Relaxed structures: MgCl2 on GeBi2Te4

In the stack, the two sheets are strained by up to about 3% to share a cell.

The stack (Bi6Cl8Ge3Mg4Te12), relaxed in r2SCAN+rVV10:
33
Lattice="7.3643 0 0 -3.6821 6.3777 0 0 0 31.3493" pbc="T T F"
Te -0.001 0.003 6.951
Te 3.681 2.129 6.953
Te -0.001 4.255 6.953
Bi 4.909 0.004 8.724
Bi 1.226 2.129 8.723
Bi -2.456 4.256 8.723
Te 2.454 0.004 10.847
Te -1.228 2.129 10.847
Te 2.454 4.255 10.848
Ge -0.001 0.003 12.506
Ge 3.681 2.129 12.506
Ge 0.001 4.256 12.508
Te 4.907 0 14.163
Te 1.226 2.132 14.164
Te -2.455 4.256 14.166
Bi 2.45 0.009 16.286
Bi 6.133 2.124 16.285
Bi 2.46 4.256 16.287
Te -0.007 4.251 18.037
Te 0 0.005 18.067
Te 3.685 2.13 18.065
Cl 2.146 1.227 21.611
Cl 5.829 1.234 21.609
Cl 3.993 4.415 21.608
Cl 0.317 4.423 21.651
Mg 0.313 0.157 22.962
Mg 3.996 0.161 22.968
Mg -1.527 3.346 22.965
Mg 2.163 3.343 22.967
Cl 0.309 2.289 24.318
Cl 3.992 2.293 24.319
Cl -1.536 5.484 24.319
Cl 2.156 5.485 24.32
